Relaxed structures from a DFT study of these cases:
- tricarbonyl(1,3-cyclohexadiene)ruthenium adsorbed on amorphous TiO2 with 4.1 OH per nm²
- the reaction O-H* + Ru(chd)(CO)3 → O-Ru(CO)3(chd·H)* (Ru(chd)(CO)3 = tricarbonyl(1,3-cyclohexadiene)ruthenium) on amorphous TiO2 with 4.1 OH per nm²
- the reaction Ru(chd)(CO)3 → Ru(chd)(CO)2* + CO (Ru(chd)(CO)3 = tricarbonyl(1,3-cyclohexadiene)ruthenium) on amorphous TiO2 with 4.1 OH per nm²

They can include metastable forms and reference structures, such as a clean host or a free molecule. Learned potentials proposed many of the starting structures, and made any amorphous part.

A slab (H6O75Ti36), relaxed in r2SCAN+rVV10 with the first 47 atoms held:
117
Lattice="13 0 0 -6.5 11.2583 0 0 0 32.5" pbc="T T F"
O 7.145 3.862 6
O -3.152 5.491 6.403
O 4.19 3.112 6.476
O 3.922 0.177 6.751
Ti 8.773 4.061 6.781
O -2.293 8.465 6.923
O 9.6 2.466 7.042
Ti 5.65 3.967 7.07
Ti -2.344 6.75 7.476
Ti 3.905 1.723 7.724
O 5.365 5.664 7.66
Ti -2.189 10.043 7.885
O -0.652 6.258 7.987
Ti 9.406 1.253 8.396
O 8.118 4.448 8.43
O 4.618 8.38 8.356
O 4.009 11.092 8.418
O 5.609 2.754 8.466
O 7.615 0.843 8.588
O 2.293 1.978 8.579
O -0.467 9.516 8.633
O -3.709 9.711 8.83
Ti 5.281 6.845 9.042
O 4.681 0.531 9.054
O -3.212 6.684 9.059
O 7.301 7.459 9.077
O 1.489 4.777 9.332
O 6.505 10.214 9.358
Ti 4.756 9.804 9.48
Ti 6.247 1.338 9.596
Ti 8.244 5.801 9.605
Ti 0.102 5.889 9.558
Ti -5.104 9.102 9.731
O 9.808 2.031 9.946
O 3.756 6.204 9.909
Ti 1.299 1.832 10.098
Ti 0.307 9.35 10.187
O 2.165 9.78 10.227
O -0.526 1.768 10.281
O 6.402 5.481 10.282
O 0.693 7.411 10.531
Ti 2.87 4.807 10.566
O -1.097 5.112 10.661
O 4.293 3.589 10.766
O 5.373 8.192 10.752
O -0.17 11.157 10.923
O 1.778 0.325 10.963
O 6.782 2.569 11.074
Ti 10.989 1.424 11.197
O 8.903 5.039 11.155
O 1.807 3.081 11.344
O -1.387 8.984 11.263
O 4.386 10.725 11.274
Ti 5.808 4.258 11.444
O -4.39 8.755 11.432
Ti -2.453 4.949 11.837
Ti 2.662 10.13 11.959
O 10.704 3.055 12.147
O 1.959 5.52 12.099
O 8.767 0.722 12.162
Ti 1.508 7.297 12.298
Ti -2.827 8.578 12.325
O 4.686 5.588 12.364
Ti 5.071 7.503 12.361
O 3.123 8.132 12.36
O 0.93 9.358 12.429
O -2.441 6.764 12.527
Ti -0.753 10.432 12.618
Ti 2.147 0.088 12.731
Ti 7.456 1.848 12.684
O -2.699 10.619 12.718
O 6.797 6.988 12.993
O 11.91 1.182 13.091
Ti 1.873 3.392 13.216
O 6.337 3.895 13.316
O 6.251 0.749 13.466
O 5.456 8.988 13.452
O 2.159 1.646 13.592
O -5.586 10.343 13.622
O -2.221 4.747 13.792
Ti -1.456 3 13.883
O 0.259 3.674 13.949
O 0.496 6.903 13.859
O -1.183 9.143 13.933
Ti 5.406 10.8 13.92
H 0.257 5.97 13.981
Ti 7.326 8.367 14.004
O 3.473 10.485 14.024
O 8.381 2.607 14.131
O -3.777 8.182 14.061
O 3.253 4.034 14.218
Ti 4.782 4.956 14.191
Ti -2.925 6.437 14.426
O 4.384 6.698 14.657
H 7.07 0.37 15.02
O 8.526 5.622 15.011
Ti 7.495 4.163 15.056
Ti -0.4 8.296 15.308
O 10.783 2.406 15.38
O 1.373 8.874 15.413
O -1.633 6.858 15.546
O 7.857 0.345 15.593
Ti 2.693 10.046 15.644
O 5.88 4.671 15.68
O 6.734 8.145 15.695
O 5.783 11.108 15.665
Ti 9.057 1.872 15.803
Ti 5.024 7.568 16.14
H 6.268 10.412 16.131
O 3.975 8.992 16.432
O 8.175 3.212 16.537
O 9.82 0.347 16.826
O -0.944 9.174 16.797
H 10.791 0.332 16.865
H -1.788 9.01 17.228
H 5.37 5.656 17.536
O 5.009 6.55 17.62

A slab (C9H14O78RuTi36), relaxed in r2SCAN+rVV10 with the first 47 atoms held:
138
Lattice="13 0 0 -6.5 11.2583 0 0 0 32.5" pbc="T T F"
O 7.145 3.862 6
O -3.152 5.491 6.403
O 4.19 3.112 6.476
O 3.922 0.177 6.751
Ti 8.773 4.061 6.781
O -2.293 8.465 6.923
O 9.6 2.466 7.042
Ti 5.65 3.967 7.07
Ti -2.344 6.75 7.476
Ti 3.905 1.723 7.724
O 5.365 5.664 7.66
Ti -2.189 10.043 7.885
O -0.652 6.258 7.987
Ti 9.406 1.253 8.396
O 8.118 4.448 8.43
O 4.618 8.38 8.356
O 4.009 11.092 8.418
O 5.609 2.754 8.466
O 7.615 0.843 8.588
O 2.293 1.978 8.579
O -0.467 9.516 8.633
O -3.709 9.711 8.83
Ti 5.281 6.845 9.042
O 4.681 0.531 9.054
O -3.212 6.684 9.059
O 7.301 7.459 9.077
O 1.489 4.777 9.332
O 6.505 10.214 9.358
Ti 4.756 9.804 9.48
Ti 6.247 1.338 9.596
Ti 8.244 5.801 9.605
Ti 0.102 5.889 9.558
Ti -5.104 9.102 9.731
O 9.808 2.031 9.946
O 3.756 6.204 9.909
Ti 1.299 1.832 10.098
Ti 0.307 9.35 10.187
O 2.165 9.78 10.227
O -0.526 1.768 10.281
O 6.402 5.481 10.282
O 0.693 7.411 10.531
Ti 2.87 4.807 10.566
O -1.097 5.112 10.661
O 4.293 3.589 10.766
O 5.373 8.192 10.752
O -0.17 11.157 10.923
O 1.778 0.325 10.963
O 6.782 2.566 11.076
Ti 10.989 1.428 11.201
O 8.907 5.039 11.154
O -1.398 8.99 11.245
O 1.806 3.079 11.343
O 4.384 10.729 11.278
Ti 5.81 4.255 11.441
O -4.383 8.774 11.435
Ti -2.45 4.953 11.843
Ti 2.659 10.129 11.963
O 1.962 5.517 12.102
O 8.762 0.726 12.167
O 10.706 3.059 12.154
Ti 1.506 7.29 12.301
Ti -2.817 8.579 12.331
O 4.687 5.59 12.355
Ti 5.062 7.505 12.359
O 3.121 8.135 12.356
O 0.926 9.365 12.43
O -2.446 6.765 12.532
Ti -0.754 10.441 12.605
Ti 2.135 0.063 12.725
Ti 7.456 1.853 12.693
O -2.695 10.63 12.732
O 6.787 6.981 13.003
O 11.903 1.181 13.1
Ti 1.865 3.375 13.21
O 6.346 3.9 13.311
O 6.246 0.749 13.469
O 5.444 8.978 13.46
O 2.126 1.623 13.588
O -5.593 10.324 13.626
O -2.216 4.752 13.802
Ti -1.458 3.001 13.894
O 0.509 6.92 13.86
O -1.202 9.092 13.873
Ti 5.388 10.792 13.919
O 0.261 3.667 13.962
Ti 7.312 8.352 14.022
O 3.451 10.472 14.029
O 8.379 2.612 14.139
H 0.334 5.984 14.052
O -3.788 8.179 14.072
O 3.295 3.972 14.171
Ti 4.784 4.958 14.176
Ti -2.916 6.445 14.441
O 4.349 6.685 14.655
H 7.063 0.38 15.022
O 8.536 5.626 15.022
Ti 7.499 4.172 15.055
H 3.802 1.766 15.327
Ti -0.433 8.345 15.309
O 10.773 2.407 15.389
O 1.349 8.887 15.465
O 7.849 0.357 15.597
O -1.631 6.889 15.565
O 5.879 4.686 15.672
O 6.698 8.123 15.708
Ti 2.683 10.05 15.662
O 5.764 11.073 15.658
Ti 9.05 1.878 15.822
H -4.278 11.176 16.047
Ti 4.987 7.543 16.148
H 6.131 10.324 16.152
C 3.808 1.393 16.343
O 3.964 8.987 16.441
O 8.154 3.218 16.545
O 1.856 5.005 16.606
O -1.039 9.403 16.645
C 2.923 0.362 16.748
H -1.962 9.651 16.77
O 9.778 0.35 16.861
H 10.734 0.374 17.021
C 2.069 3.951 17.008
H 5.123 2.882 17.144
C 4.562 1.989 17.4
H 5.334 5.643 17.568
O 4.962 6.533 17.634
Ru 2.358 2.218 17.782
C 0.486 1.882 17.907
H 6.064 0.61 18.014
O -0.624 1.63 18.058
C 2.905 0.093 18.161
C 5.188 1.101 18.455
H -4.382 10.69 18.513
H -1.865 10.305 18.902
C 4.192 0.048 18.959
H 5.556 1.715 19.279
C 2.643 2.803 19.574
H 3.956 0.213 20.012
O 2.875 3.103 20.654
